Relaxed structures from a DFT study of interstitial O in amorphous In-Ga-Zn oxide (In:Ga:Zn = 10:1:1)

They can include metastable forms and reference structures, such as a clean host or a free molecule. Learned potentials proposed many of the starting structures, and made any amorphous part.

A periodic cell (Ga6In60O106Zn6), relaxed in r2SCAN:
178
Lattice="13.3122 0 0 0 13.3122 0 0 0 13.3122" pbc="T T T"
In 12.067 8.806 0.254
In 2.23 2.713 0.467
Zn 7.118 5.936 0.503
O 2.971 0.684 0.618
O 9.985 8.141 0.708
In 10.021 3.666 0.859
O 6.457 4.07 0.941
O 9.103 5.565 0.88
Zn 4.79 10.893 0.856
O 1.186 11.703 0.929
In 7.464 12.497 0.867
In 7.999 8.821 0.975
O 5.804 9.215 0.956
O 6.247 0.926 1.086
O 11.01 1.727 1.131
O 3.68 4.063 1.138
O 3.374 8.107 1.146
In 2.784 6.084 1.166
In 12.392 12.207 1.239
Zn 12.945 1.968 1.282
Ga 7.328 2.457 1.397
In 1.931 9.729 1.423
O 11.847 4.674 1.578
O 8.232 10.71 1.616
O 11.972 10.297 1.783
O 12.476 7.496 1.885
In 10.703 6.538 1.997
O 0.199 0.362 2.227
O 7.11 7.252 2.246
O 3.481 11.038 2.185
O 1.257 2.817 2.345
O 8.86 2.879 2.523
In 2.253 12.891 2.535
In 5.04 8.015 2.567
In 5.322 4.31 2.782
O 1.458 5.775 2.766
O 8.159 13.259 2.782
O 4.226 6.141 2.933
In 9.975 1.1 2.976
O 11.103 12.645 3.074
O 6.373 2.493 3.168
O 5.955 11.742 3.193
In 13.174 4.156 3.26
O 1.454 9.15 3.376
In 5.919 0.499 3.59
O 3.812 0.627 3.612
In 0.303 7.469 3.602
In 8.021 11.261 3.6
Ga 7.887 6.474 3.715
O 9.7 6.321 3.777
In 11.385 10.477 3.758
O 11.837 2.434 3.941
Ga 2.778 5.392 4.13
O 9.466 9.743 4.146
In 2.534 2.395 4.178
O 3.918 3.915 4.245
O 6.969 4.941 4.168
In 4.313 10.886 4.199
In 12.725 0.402 4.266
O 4.773 8.882 4.408
O 12.521 5.843 4.476
O 2.356 11.618 4.491
O 1.388 0.759 4.622
In 7.866 2.922 4.669
O 12.374 8.897 4.847
O 1.337 4.059 4.861
O 9.392 1.326 5.004
O 12.76 11.642 4.954
In 0.98 10.151 5.205
O 2.238 6.718 5.263
O 7.454 7.364 5.289
In 10.706 5.623 5.503
O 6.65 1.054 5.562
O 7.732 11.368 5.614
O 9.465 3.957 5.837
In 8.763 8.848 5.874
In 2.842 13.159 5.853
In 11.084 2.452 6.01
In 3.89 7.904 6.137
O 3.316 1.833 6.242
O 4.647 11.775 6.169
O 12.259 0.763 6.331
In 0.636 5.5 6.256
In 6.687 5.642 6.31
In 8.659 13.227 6.396
O 2.513 9.47 6.512
O 6.917 3.525 6.589
O 4.755 6.074 6.568
O 10.173 7.35 6.646
O 12.012 4.365 6.753
In 5.305 2.208 6.856
In 11.923 8.613 6.947
O 10.26 11.848 7.009
O 0.207 7.36 7.067
In 12.338 12.085 7.065
In 6.482 10.778 7.224
O 0.052 10.21 7.265
Zn 2.315 2.871 7.61
O 5.065 9.214 7.578
O 9.759 1.623 7.681
O 8.128 9.462 7.722
O 2.15 12.436 7.721
In 3.574 10.873 7.813
In 8.643 3.425 7.908
O 1.392 4.542 7.944
Zn 3.527 5.349 8.005
O 7.975 5.571 8.033
O 4.188 3.543 8.145
O 7.668 12.442 8.076
In 1.416 8.615 8.226
O 3.011 7.224 8.291
O 5.363 1.245 8.719
In 9.751 6.493 8.653
O 11.104 9.382 8.724
In 9.531 10.777 8.66
In 12.496 4.528 8.878
O 11.768 6.525 9.025
O 5.301 11.6 9.088
O 12.602 12.822 9.079
In 11.07 1.056 9.244
O 10.206 4.326 9.155
Ga 6.359 13.146 9.159
O 2.188 1.858 9.289
O 12.551 2.511 9.501
In 4.491 8.145 9.476
O 2.941 9.818 9.5
In 1.392 13.182 9.503
O 7.604 3.209 9.746
O 6.352 7.169 9.718
In 4.147 2.428 10.023
In 6.92 5.211 9.952
O 3.912 5.568 10.062
O 10.201 12.423 10.108
O 0.689 8.028 10.175
O 9.476 7.641 10.389
In 11.823 8.134 10.378
O 8.279 10.527 10.407
O 4.907 4.606 10.562
In 7.567 8.596 10.646
O 0.368 4.778 10.691
O 7.213 0.096 10.769
O 9.887 1.885 10.845
In 0.883 2.663 10.901
Ga 9.701 3.782 10.868
In 1.896 6.227 10.902
O 0.969 11.389 10.893
In 12.152 11.674 10.955
O 5.566 9.306 11.1
In 4.719 11.222 11.09
Ga 8.586 12.198 11.065
O 3.742 13.11 11.226
Zn 7.503 2.008 11.316
O 3.215 7.815 11.331
O 0.897 0.642 11.405
O 8.438 5.096 11.41
In 1.78 9.472 11.382
O 11.69 9.784 11.669
O 5.558 2.312 11.781
O 2.956 3.096 11.791
O 10.871 4.178 12.266
In 9.617 6.639 12.331
O 11.756 6.92 12.265
In 2.001 12.545 12.489
O 7.635 7.654 12.589
O 3.298 10.588 12.565
In 10.259 0.927 12.659
In 4.843 4.147 12.691
In 4.75 8.151 12.716
O 11.84 12.856 12.668
In 12.787 5.044 12.784
O 8.975 12.603 12.794
In 4.85 0.633 12.853
O 1.492 5.749 12.921
O 5.783 11.977 12.928
O 0.255 2.982 13.022
O 8.484 2.28 13.147
O 5.178 6.179 13.217
O 0.818 8.985 13.171

A periodic cell (Ga6In60O106Zn6), relaxed in HSE06:
178
Lattice="13.3122 0 0 0 13.3122 0 0 0 13.3122" pbc="T T T"
In 12.058 8.819 0.257
In 2.229 2.712 0.466
Zn 7.138 5.911 0.487
O 2.972 0.689 0.584
O 9.979 8.148 0.724
Zn 4.787 10.846 0.823
In 10.025 3.653 0.856
O 6.438 4.054 0.937
O 9.117 5.558 0.865
O 5.782 9.163 0.944
O 1.202 11.7 0.9
In 7.471 12.499 0.854
In 7.99 8.807 0.998
O 6.254 0.918 1.052
O 11.022 1.714 1.135
O 3.65 4.095 1.1
O 3.36 8.075 1.128
In 2.727 6.08 1.177
Zn 12.953 1.96 1.321
In 12.425 12.22 1.267
Ga 7.328 2.445 1.391
In 1.928 9.711 1.415
O 11.841 4.673 1.582
O 8.127 10.689 1.653
O 11.961 10.318 1.788
O 12.444 7.509 1.882
In 10.692 6.527 1.982
O 3.485 11.003 2.171
O 0.266 0.34 2.284
O 1.232 2.833 2.342
O 7.107 7.232 2.253
O 8.86 2.867 2.508
In 2.294 12.854 2.453
In 5.026 7.994 2.557
O 8.198 13.256 2.726
In 5.304 4.296 2.77
O 1.434 5.814 2.784
O 4.219 6.127 2.91
In 9.975 1.107 2.989
O 6.362 2.488 3.128
O 11.14 12.674 3.082
O 5.911 11.813 3.236
In 13.156 4.172 3.266
O 1.422 9.155 3.367
In 5.821 0.543 3.607
O 3.711 0.671 3.558
In 0.252 7.492 3.589
In 7.99 11.324 3.613
Ga 7.883 6.425 3.704
O 9.7 6.307 3.764
In 11.38 10.495 3.761
O 11.828 2.427 3.945
Ga 2.764 5.392 4.122
In 2.475 2.39 4.199
O 3.872 3.897 4.189
O 6.953 4.91 4.179
O 9.455 9.82 4.196
In 4.288 10.894 4.202
In 12.736 0.393 4.294
O 4.752 8.892 4.378
O 12.513 5.857 4.481
O 2.337 11.674 4.459
In 7.812 2.887 4.695
O 1.317 4.088 4.843
O 12.36 8.906 4.844
O 1.296 0.879 4.876
O 9.347 1.319 5.016
O 12.758 11.63 4.964
In 0.991 10.169 5.193
O 2.291 6.69 5.303
O 7.492 7.324 5.282
O 6.54 1.165 5.51
In 10.698 5.598 5.492
O 7.704 11.534 5.597
O 9.449 3.946 5.834
In 8.811 8.781 5.852
In 2.808 13.176 5.879
In 11.064 2.455 5.996
In 3.912 7.915 6.135
O 4.613 11.792 6.155
O 12.127 0.713 6.323
O 3.341 1.836 6.252
In 0.64 5.508 6.251
In 6.729 5.635 6.332
O 2.527 9.483 6.489
In 8.771 13.209 6.455
O 6.929 3.539 6.649
O 4.824 6.119 6.599
O 10.206 7.321 6.647
O 11.995 4.354 6.738
In 5.293 2.238 6.88
In 11.952 8.599 6.934
O 0.229 7.361 7.07
O 10.279 11.798 7.057
In 12.339 12.065 7.074
In 6.509 10.83 7.188
O 0.063 10.202 7.252
Zn 2.301 2.869 7.615
O 5.094 9.261 7.562
O 8.15 9.511 7.629
O 9.762 1.622 7.704
O 2.169 12.429 7.745
In 3.594 10.877 7.81
In 8.661 3.428 7.928
O 1.343 4.527 7.931
Zn 3.584 5.38 8.01
O 8.003 5.577 8.064
O 7.65 12.481 8.067
O 4.158 3.557 8.153
In 1.444 8.613 8.212
O 3.051 7.249 8.268
In 9.791 6.469 8.672
O 11.122 9.323 8.709
In 9.564 10.707 8.678
O 5.396 1.3 8.751
In 12.522 4.505 8.863
O 11.794 6.492 9.049
O 5.294 11.625 9.096
O 12.604 12.817 9.078
O 10.225 4.311 9.164
Ga 6.352 13.165 9.161
In 11.09 1.056 9.252
O 2.192 1.849 9.297
O 12.576 2.499 9.492
In 4.508 8.168 9.462
O 2.941 9.805 9.476
In 1.379 13.183 9.493
O 6.358 7.182 9.723
O 7.692 3.24 9.811
In 4.133 2.449 10.025
In 6.949 5.235 9.979
O 3.932 5.563 10.086
O 10.226 12.385 10.11
O 0.71 8.023 10.163
O 9.475 7.641 10.373
In 11.855 8.111 10.379
O 8.28 10.514 10.382
O 4.919 4.621 10.549
O 0.388 4.763 10.692
In 7.568 8.593 10.664
O 7.228 0.086 10.763
O 9.943 1.859 10.863
In 0.888 2.648 10.906
Ga 9.682 3.762 10.869
In 1.892 6.222 10.922
O 0.966 11.376 10.889
In 12.162 11.67 10.982
Ga 8.601 12.19 11.041
O 5.559 9.299 11.102
In 4.737 11.22 11.092
O 3.754 13.089 11.239
Zn 7.485 1.99 11.336
O 3.21 7.807 11.318
O 0.902 0.626 11.39
O 8.462 5.128 11.422
In 1.784 9.465 11.374
O 11.706 9.765 11.656
O 5.538 2.31 11.78
O 2.953 3.102 11.786
O 10.868 4.148 12.271
In 9.622 6.665 12.328
O 11.747 6.913 12.266
O 3.299 10.579 12.54
In 2.011 12.532 12.457
O 7.671 7.687 12.59
In 10.264 0.907 12.676
In 4.839 4.147 12.679
In 4.743 8.113 12.699
O 11.842 12.832 12.7
In 4.853 0.624 12.844
In 12.77 5.016 12.761
O 8.973 12.587 12.778
O 1.452 5.767 12.926
O 5.782 11.967 12.931
O 0.268 2.965 13.024
O 8.492 2.273 13.14
O 5.244 6.164 13.145
O 0.808 9.004 13.166

A periodic cell (Ga6In60O106Zn6, charge -1, net moment 1 μB), relaxed in r2SCAN:
178
Lattice="13.3122 0 0 0 13.3122 0 0 0 13.3122" pbc="T T T"
Zn 7.208 5.744 0.117
In 12.07 8.844 0.253
In 2.198 2.757 0.407
O 2.973 0.724 0.591
O 9.997 8.168 0.708
Zn 4.723 10.873 0.739
O 6.41 4.026 0.828
In 10.023 3.699 0.864
O 9.085 5.596 0.923
O 5.798 9.26 0.898
O 1.218 11.736 0.865
O 3.627 4.166 0.962
In 7.987 8.811 1
In 7.488 12.413 0.994
O 11.039 1.766 1.149
In 2.702 6.157 1.052
O 3.375 8.147 1.052
O 6.311 0.887 1.157
Zn 12.964 1.997 1.318
In 12.455 12.269 1.263
Ga 7.328 2.487 1.384
In 1.905 9.736 1.44
O 11.837 4.724 1.54
O 12.045 10.343 1.788
O 8.242 10.652 1.767
O 12.465 7.545 1.897
In 10.691 6.578 2.011
O 3.501 11.02 2.154
O 0.33 0.388 2.301
O 1.245 2.868 2.295
O 7.094 7.394 2.335
In 2.332 12.856 2.444
O 8.868 2.873 2.519
In 5.037 8.046 2.491
In 5.307 4.383 2.642
O 1.405 5.842 2.679
O 4.176 6.188 2.824
O 8.24 13.202 2.874
In 10.002 1.113 3.039
O 6.347 2.563 3.108
O 11.215 12.725 3.055
In 13.148 4.211 3.224
O 5.947 11.832 3.153
O 1.449 9.184 3.384
In 5.875 0.578 3.508
O 3.745 0.694 3.548
In 0.278 7.508 3.631
Ga 7.845 6.477 3.712
O 9.671 6.399 3.783
In 11.44 10.534 3.758
In 7.964 11.252 3.764
O 11.879 2.485 3.937
Ga 2.726 5.427 4.016
O 3.881 3.973 4.085
O 6.905 4.955 4.081
In 2.543 2.436 4.162
In 4.369 10.931 4.207
In 12.826 0.453 4.308
O 4.615 8.889 4.302
O 9.574 9.983 4.375
O 12.49 5.863 4.477
O 2.366 11.712 4.455
In 7.85 2.98 4.626
O 1.327 4.122 4.776
O 12.407 8.917 4.862
O 1.368 1.004 5
O 12.806 11.679 4.952
O 9.412 1.436 5.052
O 2.22 6.734 5.203
In 1.012 10.204 5.219
O 6.686 0.983 5.4
O 7.415 7.247 5.351
O 7.109 10.298 5.381
In 10.674 5.666 5.507
O 9.452 4.019 5.865
In 8.621 8.836 5.866
In 2.907 13.226 5.888
In 11.139 2.536 6.016
In 3.875 7.903 5.984
O 3.567 1.916 6.247
O 4.58 11.788 6.171
O 12.203 0.754 6.304
In 0.657 5.46 6.276
In 6.575 5.615 6.33
O 6.841 3.567 6.482
O 2.489 9.402 6.535
O 10.13 7.388 6.631
In 8.706 0.273 6.681
O 4.657 6.131 6.737
O 12.053 4.429 6.808
In 5.559 1.986 6.974
In 11.909 8.6 6.954
O 10.175 11.972 7.001
In 12.267 12.087 7.039
O 0.218 7.329 7.085
O 0.032 10.218 7.246
In 6.444 10.504 7.329
Zn 2.417 2.755 7.543
O 4.92 9.062 7.586
O 10.023 1.821 7.727
O 2.109 12.413 7.689
O 1.697 4.477 7.773
In 3.557 10.889 7.824
O 8.155 9.273 7.876
O 7.672 12.128 7.896
O 7.427 1.395 7.985
In 8.5 3.322 7.98
Zn 3.521 5.232 8.086
O 7.835 5.503 8.094
In 1.396 8.587 8.236
O 4.928 0.832 8.638
O 4.437 3.547 8.576
In 9.594 6.546 8.608
In 9.455 10.813 8.618
O 11.104 9.503 8.7
O 2.8 6.891 8.873
Ga 6.506 13.23 8.909
In 12.209 4.577 8.959
O 11.649 6.625 8.953
O 5.349 11.509 9.023
O 12.54 12.816 9.068
O 2.095 1.816 9.195
O 10.062 4.425 9.24
In 11.091 1.09 9.339
O 2.851 9.743 9.426
In 1.292 13.164 9.434
O 12.538 2.571 9.489
In 4.432 8.152 9.508
O 6.307 7.237 9.713
O 7.734 3.303 10.011
In 6.78 5.243 10.005
In 4.034 1.998 10.124
O 10.169 12.468 10.131
O 0.574 8.175 10.19
In 11.715 8.214 10.347
O 9.457 7.653 10.385
O 8.293 10.555 10.438
O 4.79 4.875 10.46
O 0.295 4.843 10.583
In 7.558 8.644 10.601
O 7.16 0.047 10.661
In 1.737 6.399 10.744
In 0.86 2.719 10.827
O 9.927 1.917 10.913
Ga 9.457 3.814 10.925
O 0.939 11.419 10.863
In 12.107 11.679 10.96
O 5.546 9.377 11.072
In 4.891 11.374 11.051
Ga 8.561 12.22 11.088
O 3.814 13.252 11.225
O 0.895 0.683 11.352
Zn 7.44 1.907 11.351
O 3.225 7.805 11.383
In 1.819 9.532 11.38
O 8.227 5.232 11.6
O 2.892 3.046 11.703
O 11.611 9.822 11.699
O 5.515 2.27 11.789
O 10.735 4.326 12.234
O 11.766 6.979 12.234
In 9.637 6.694 12.341
O 3.329 10.754 12.431
In 2.018 12.598 12.414
In 4.749 4.186 12.469
O 7.644 7.763 12.56
In 10.248 0.93 12.705
In 12.74 5.074 12.716
In 4.856 8.133 12.66
O 11.839 12.869 12.691
O 1.443 5.802 12.777
O 8.907 12.644 12.822
O 5.826 12.012 12.945
In 4.886 0.647 12.963
O 0.209 3.019 12.972
O 8.482 2.3 13.145
O 5.282 6.165 13.072
O 0.827 9.033 13.152

A periodic cell (Ga6In60O106Zn6, charge -1, net moment 1 μB), relaxed in HSE06:
178
Lattice="13.3122 0 0 0 13.3122 0 0 0 13.3122" pbc="T T T"
Zn 7.224 5.703 0.084
In 12.056 8.855 0.261
In 2.203 2.757 0.411
O 2.975 0.731 0.575
O 9.982 8.169 0.724
Zn 4.715 10.84 0.714
O 6.389 4.021 0.821
In 10.022 3.687 0.872
O 3.599 4.203 0.921
O 9.093 5.585 0.899
O 5.767 9.212 0.887
O 1.222 11.742 0.866
O 3.353 8.122 1.049
In 7.966 8.786 1.017
In 7.494 12.416 0.983
O 6.312 0.874 1.147
In 2.647 6.156 1.054
O 11.03 1.76 1.154
Zn 12.957 2.002 1.318
In 12.464 12.272 1.28
Ga 7.32 2.485 1.373
In 1.905 9.734 1.443
O 11.826 4.719 1.551
O 12.01 10.361 1.794
O 8.142 10.63 1.773
O 12.43 7.551 1.892
In 10.673 6.567 1.995
O 3.498 11.014 2.144
O 0.339 0.386 2.311
O 1.225 2.882 2.288
O 7.082 7.398 2.368
In 2.329 12.847 2.427
O 8.86 2.847 2.517
In 5.018 8.028 2.49
In 5.299 4.386 2.639
O 1.385 5.868 2.692
O 4.168 6.177 2.81
O 8.262 13.167 2.853
In 9.984 1.101 3.057
O 6.332 2.576 3.065
O 11.232 12.747 3.068
In 13.131 4.217 3.23
O 5.915 11.877 3.202
O 1.412 9.185 3.375
In 5.804 0.616 3.481
O 3.691 0.723 3.51
In 0.232 7.521 3.615
Ga 7.84 6.448 3.718
O 9.667 6.364 3.766
In 11.431 10.553 3.768
In 7.925 11.257 3.761
O 11.878 2.488 3.954
O 3.843 3.959 4.04
Ga 2.713 5.428 4.008
O 6.89 4.936 4.097
In 2.504 2.436 4.165
In 4.353 10.935 4.21
In 12.828 0.454 4.312
O 4.59 8.894 4.285
O 9.566 10.028 4.391
O 2.36 11.72 4.449
O 12.48 5.871 4.484
In 7.799 2.941 4.649
O 1.308 4.134 4.761
O 12.395 8.927 4.859
O 1.35 1.017 5.041
O 12.809 11.676 4.956
O 9.387 1.409 5.075
O 2.252 6.715 5.226
In 1.011 10.204 5.212
O 6.606 1.091 5.332
O 7.457 7.221 5.363
O 7.097 10.285 5.374
In 10.66 5.654 5.501
In 8.622 8.839 5.847
O 9.458 3.998 5.867
In 2.886 13.225 5.898
In 11.138 2.537 6.012
In 3.88 7.916 5.98
O 4.548 11.795 6.165
O 12.168 0.737 6.287
O 3.564 1.9 6.262
In 0.652 5.469 6.266
In 6.595 5.624 6.358
O 6.843 3.587 6.525
O 2.487 9.4 6.531
O 10.147 7.376 6.627
O 4.69 6.172 6.749
In 8.827 0.26 6.753
O 12.055 4.429 6.807
In 11.92 8.593 6.942
In 5.563 1.987 6.96
In 12.293 12.088 7.047
O 0.222 7.331 7.093
O 10.216 11.954 7.054
O 0.033 10.217 7.234
In 6.459 10.508 7.325
Zn 2.397 2.742 7.549
O 4.922 9.084 7.589
O 1.709 4.481 7.73
O 2.13 12.418 7.715
O 10.066 1.826 7.758
O 8.17 9.292 7.838
In 3.566 10.887 7.822
O 7.467 1.384 7.928
O 7.689 12.126 7.88
In 8.515 3.315 7.986
Zn 3.509 5.258 8.054
O 7.859 5.512 8.115
In 1.402 8.589 8.233
O 4.418 3.568 8.582
In 9.62 6.541 8.611
In 9.476 10.774 8.63
O 4.992 0.884 8.661
O 11.112 9.463 8.687
O 2.799 6.901 8.891
Ga 6.541 13.236 8.895
In 12.218 4.567 8.955
O 11.657 6.604 8.983
O 5.358 11.523 9.019
O 12.559 12.822 9.073
O 2.112 1.809 9.21
O 10.081 4.414 9.24
In 11.134 1.096 9.365
O 2.847 9.743 9.417
In 1.3 13.167 9.447
O 12.57 2.577 9.493
In 4.43 8.161 9.506
O 6.298 7.244 9.73
O 7.773 3.298 10.017
In 6.81 5.254 10.013
In 4.046 2.016 10.128
O 10.201 12.444 10.143
O 0.573 8.191 10.185
In 11.717 8.21 10.347
O 4.853 4.788 10.433
O 9.446 7.657 10.369
O 8.3 10.544 10.426
O 7.209 0.052 10.636
O 0.31 4.842 10.572
In 7.547 8.644 10.617
In 1.71 6.423 10.746
In 0.877 2.717 10.837
O 9.981 1.903 10.932
Ga 9.487 3.802 10.925
O 0.935 11.422 10.875
In 4.887 11.371 11.042
In 12.117 11.681 10.989
O 5.532 9.374 11.081
Ga 8.585 12.21 11.079
O 3.818 13.24 11.225
O 0.908 0.681 11.354
Zn 7.43 1.91 11.351
O 3.207 7.813 11.38
In 1.811 9.539 11.383
O 8.261 5.239 11.585
O 2.895 3.043 11.705
O 11.622 9.815 11.694
O 5.506 2.252 11.802
O 11.742 6.976 12.235
O 10.751 4.289 12.25
In 9.628 6.724 12.335
O 3.322 10.758 12.416
In 2.023 12.598 12.413
In 4.746 4.188 12.452
O 7.675 7.782 12.557
In 10.245 0.921 12.721
In 12.725 5.065 12.7
In 4.834 8.103 12.65
O 11.835 12.859 12.716
O 1.394 5.843 12.774
O 8.907 12.638 12.817
O 5.82 12.007 12.942
In 4.883 0.632 12.959
O 0.23 3.026 12.97
O 5.327 6.155 13.004
O 8.481 2.3 13.141
O 0.812 9.068 13.16

A periodic cell (Ga6In60O106Zn6, charge -2), relaxed in r2SCAN:
178
Lattice="13.3122 0 0 0 13.3122 0 0 0 13.3122" pbc="T T T"
Zn 7.192 5.842 0.18
In 12.073 8.834 0.248
In 2.21 2.762 0.421
O 2.939 0.725 0.604
O 10.001 8.161 0.699
O 6.437 4.073 0.843
Zn 4.734 10.905 0.787
In 10.006 3.7 0.86
O 9.084 5.601 0.935
O 5.811 9.279 0.912
O 1.191 11.717 0.91
O 3.647 4.154 1.039
In 8.001 8.832 0.984
In 7.466 12.421 0.969
O 6.286 0.89 1.115
O 11.008 1.769 1.14
In 2.733 6.154 1.071
O 3.369 8.154 1.095
In 12.404 12.233 1.244
Zn 12.945 1.997 1.25
Ga 7.308 2.487 1.365
In 1.932 9.749 1.442
O 11.83 4.712 1.547
O 8.268 10.673 1.747
O 11.991 10.321 1.792
O 12.466 7.526 1.89
In 10.689 6.572 2.01
O 0.226 0.398 2.207
O 3.485 11.074 2.171
O 1.244 2.852 2.293
O 7.125 7.391 2.322
O 8.851 2.871 2.517
In 5.064 8.023 2.476
In 2.254 12.905 2.515
In 5.308 4.389 2.677
O 1.419 5.818 2.692
O 4.18 6.192 2.877
O 8.212 13.216 2.86
In 9.973 1.117 3.03
O 6.338 2.572 3.073
O 5.967 11.814 3.122
O 11.159 12.702 3.065
In 13.155 4.181 3.216
O 1.434 9.168 3.378
In 5.878 0.576 3.468
O 3.785 0.682 3.497
In 0.281 7.485 3.618
Ga 7.853 6.476 3.716
In 7.975 11.255 3.747
O 9.678 6.402 3.788
In 11.425 10.516 3.772
O 11.849 2.476 3.934
Ga 2.731 5.412 4.04
O 3.894 3.968 4.142
O 6.914 4.955 4.081
In 2.569 2.411 4.162
In 4.39 10.944 4.19
In 12.756 0.436 4.255
O 4.647 8.904 4.275
O 9.559 9.959 4.374
O 12.489 5.843 4.468
O 2.38 11.621 4.487
O 1.416 0.789 4.63
In 7.819 2.948 4.636
O 1.321 4.078 4.787
O 12.395 8.895 4.86
O 12.793 11.668 4.951
O 9.406 1.396 5.064
O 2.208 6.724 5.215
In 0.991 10.166 5.22
O 6.613 1.049 5.37
O 7.418 7.248 5.352
O 7.126 10.344 5.398
In 10.663 5.655 5.506
O 9.457 3.991 5.852
In 3.883 7.946 5.946
In 8.599 8.843 5.888
In 2.853 13.164 5.866
In 11.143 2.523 6.017
O 3.441 1.816 6.183
O 4.586 11.774 6.177
O 12.307 0.785 6.293
In 0.624 5.457 6.254
In 6.578 5.612 6.342
O 6.86 3.578 6.475
O 2.482 9.391 6.55
O 10.12 7.377 6.641
In 8.741 0.263 6.723
O 4.671 6.199 6.673
O 12.029 4.428 6.793
In 5.468 2.048 6.954
In 11.899 8.597 6.957
O 10.224 11.982 7.024
O 0.21 7.334 7.073
In 12.326 12.115 7.061
O 0.031 10.212 7.246
In 6.433 10.566 7.338
Zn 2.456 2.8 7.553
O 4.93 9.089 7.591
O 10.057 1.801 7.74
O 2.099 12.423 7.712
O 1.587 4.495 7.802
In 3.55 10.888 7.833
O 7.422 1.409 7.93
Zn 3.467 5.28 7.935
O 8.135 9.301 7.889
O 7.688 12.153 7.946
In 8.506 3.304 7.971
O 4.332 3.565 8.119
O 7.84 5.488 8.113
In 1.4 8.564 8.241
In 9.618 6.502 8.618
In 9.469 10.816 8.627
O 11.106 9.492 8.703
O 4.971 1.008 8.771
In 12.273 4.574 8.94
O 2.809 6.878 8.863
Ga 6.493 13.304 8.935
O 11.671 6.615 8.956
O 5.326 11.578 9.019
O 12.627 12.843 9.083
O 10.097 4.405 9.231
O 2.195 1.906 9.266
In 11.158 1.099 9.352
O 2.859 9.735 9.438
O 12.6 2.58 9.473
In 4.44 8.139 9.491
In 1.428 13.235 9.5
O 6.292 7.196 9.731
In 4.185 2.529 10.025
O 7.773 3.266 10.015
In 6.778 5.207 10.032
O 10.2 12.463 10.122
O 0.583 8.156 10.191
In 11.72 8.209 10.348
O 9.462 7.634 10.379
O 8.327 10.533 10.459
O 4.891 4.616 10.57
O 0.3 4.852 10.612
In 7.561 8.622 10.582
O 7.209 0.068 10.663
In 0.906 2.728 10.848
In 1.752 6.376 10.756
O 10.009 1.93 10.922
Ga 9.477 3.804 10.917
O 0.972 11.412 10.895
In 12.15 11.689 10.941
O 5.556 9.362 11.044
In 4.834 11.326 11.053
Ga 8.581 12.215 11.077
O 3.705 13.092 11.269
O 0.875 0.69 11.386
Zn 7.409 1.914 11.385
O 3.232 7.774 11.366
In 1.81 9.508 11.395
O 8.233 5.217 11.603
O 11.643 9.829 11.686
O 5.51 2.251 11.84
O 2.89 3.121 11.752
O 10.729 4.359 12.242
O 11.771 6.984 12.233
In 9.644 6.667 12.336
O 3.349 10.592 12.511
In 1.982 12.576 12.47
In 4.821 4.223 12.59
O 7.656 7.756 12.558
In 10.241 0.92 12.7
In 12.749 5.084 12.728
In 4.801 8.2 12.677
O 11.83 12.856 12.677
O 1.448 5.823 12.808
O 8.914 12.631 12.82
In 4.825 0.619 12.904
O 5.817 11.997 12.929
O 0.209 3.041 12.974
O 8.477 2.302 13.137
O 5.234 6.253 13.232
O 0.823 9.023 13.174
